Relaxed structures from a DFT study of these cases:
- GaCl3 adsorbed on a full inhibitor layer of aniline (bound by aniline → C6H6N* + ½ H2; 2.6 per nm²) on bare Mo(110)
- the reaction GaCl3 → GaCl2* + Cl* at a full inhibitor layer of aniline (bound by aniline → C6H6N* + ½ H2; 2.6 per nm²) on bare Mo(110)
- the reaction [C6H5N]H* + GaCl3 → [C6H5N]GaCl2* + HCl at a full inhibitor layer of aniline (bound by aniline → C6H6N* + ½ H2; 2.6 per nm²) on bare Mo(110)
- GaCl3 adsorbed on a full inhibitor layer of aniline (bound by aniline → C6H6N* + ½ H2; 2.6 per nm²), less one molecule per cell, on bare Mo(110)
- the reaction GaCl3 → GaCl2* + Cl* at a full inhibitor layer of aniline (bound by aniline → C6H6N* + ½ H2; 2.6 per nm²), less one molecule per cell, on bare Mo(110)

They can include metastable forms and reference structures, such as a clean host or a free molecule. Learned potentials proposed many of the starting structures, and made any amorphous part.

A slab (C18Cl3GaH18Mo88N3), relaxed in r2SCAN+rVV10 with the first 44 atoms held:
131
Lattice="12.9631 0 0 -6.1003 11.8623 0 0 0 25" pbc="T T F"
Mo 6.482 0 6
Mo 9.15 0.539 6
Mo 11.819 1.078 6
Mo 1.525 1.618 6
Mo 4.194 2.157 6
Mo 6.863 2.696 6
Mo 9.532 3.235 6
Mo -0.762 3.774 6
Mo 1.906 4.314 6
Mo 4.575 4.853 6
Mo 7.244 5.392 6
Mo -3.05 5.931 6
Mo -0.381 6.47 6
Mo 2.288 7.01 6
Mo 4.957 7.549 6
Mo 7.625 8.088 6
Mo -2.669 8.627 6
Mo 0 9.166 6
Mo 2.669 9.706 6
Mo 5.338 10.245 6
Mo -4.957 10.784 6
Mo -2.288 11.323 6
Mo 0 0 8.223
Mo 2.669 0.539 8.223
Mo 5.338 1.078 8.223
Mo 8.007 1.618 8.223
Mo 10.676 2.157 8.223
Mo 0.381 2.696 8.223
Mo 3.05 3.235 8.223
Mo 5.719 3.774 8.223
Mo 8.388 4.314 8.223
Mo -1.906 4.853 8.223
Mo 0.763 5.392 8.223
Mo 3.431 5.931 8.223
Mo 6.1 6.47 8.223
Mo 8.769 7.01 8.223
Mo -1.525 7.549 8.223
Mo 1.144 8.088 8.223
Mo 3.813 8.627 8.223
Mo 6.482 9.166 8.223
Mo -3.813 9.706 8.223
Mo -1.144 10.245 8.223
Mo 1.525 10.784 8.223
Mo 4.194 11.323 8.223
Mo 11.826 1.052 10.44
Mo 1.53 1.593 10.392
Mo 4.189 2.178 10.449
Mo 6.876 2.693 10.418
Mo 9.536 3.224 10.434
Mo -0.786 3.793 10.449
Mo 4.581 4.867 10.427
Mo 4.947 7.529 10.389
Mo 0.007 9.173 10.44
Mo -2.288 11.347 10.437
Mo 6.473 0.035 10.466
Mo 9.172 0.534 10.515
Mo 1.915 4.318 10.478
Mo 7.238 5.408 10.45
Mo -3.058 5.969 10.455
Mo -0.365 6.471 10.497
Mo 2.279 7.012 10.458
Mo 7.61 8.077 10.466
Mo -2.674 8.619 10.506
Mo 2.639 9.735 10.465
Mo 5.339 10.241 10.467
Mo -4.947 10.757 10.463
Mo 2.735 0.544 12.53
Mo 0.499 2.648 12.54
Mo 8.463 4.311 12.54
Mo 3.91 8.615 12.512
Mo 3.045 3.241 12.576
Mo 5.663 3.796 12.62
Mo -1.847 4.807 12.579
Mo 6.152 6.478 12.608
Mo 6.49 9.194 12.617
Mo -3.911 9.648 12.594
Mo -1.138 10.323 12.628
Mo 5.402 1.144 12.672
Mo 8.008 1.703 12.742
Mo 10.761 2.119 12.719
Mo 0.724 5.408 12.728
Mo 3.413 5.923 12.688
Mo -1.518 7.616 12.685
Mo 1.125 8.055 12.736
Mo 1.549 10.774 12.652
Mo 4.152 11.375 12.749
Mo 6.838 11.839 12.673
Mo 8.769 6.901 12.794
N 7.402 5.819 14.309
N -0.695 4.622 14.363
N 2.865 10.5 14.371
C 7.099 4.405 14.465
C 3 9.074 14.536
Cl -2.83 10.856 14.481
C -0.625 3.203 14.56
C 0.701 2.642 14.72
C 8.18 3.44 14.672
C 1.961 6.774 14.678
C 4.42 7.059 14.719
C 4.317 8.515 14.69
Ga -0.101 9.285 14.652
C 11.338 0.934 14.809
C 0.824 1.206 14.803
C 6.537 1.588 14.802
C 5.469 2.575 14.789
C 5.763 3.981 14.797
Cl -2.782 7.278 14.85
C 12.668 0.347 14.909
C 7.902 2.046 14.935
C 11.177 2.379 14.854
C 3.286 6.209 14.871
C 1.816 8.244 14.914
H 1.783 0.832 15.134
H 9.104 3.861 15.05
H 1.175 6.18 15.147
H 5.374 6.676 15.066
H 5.132 9.105 15.11
H 6.31 0.614 15.228
H 4.507 2.276 15.195
H 1.475 3.268 15.159
H -0.978 5.165 15.18
H 7.598 6.276 15.202
H 2.681 11 15.243
H 10.547 0.357 15.278
H 5.088 4.666 15.28
H 10.378 2.799 15.449
H 3.363 5.279 15.422
H 6.69 11.251 15.401
H 8.584 1.485 15.563
H 1.487 8.426 15.946
Cl -0.48 9.779 16.762
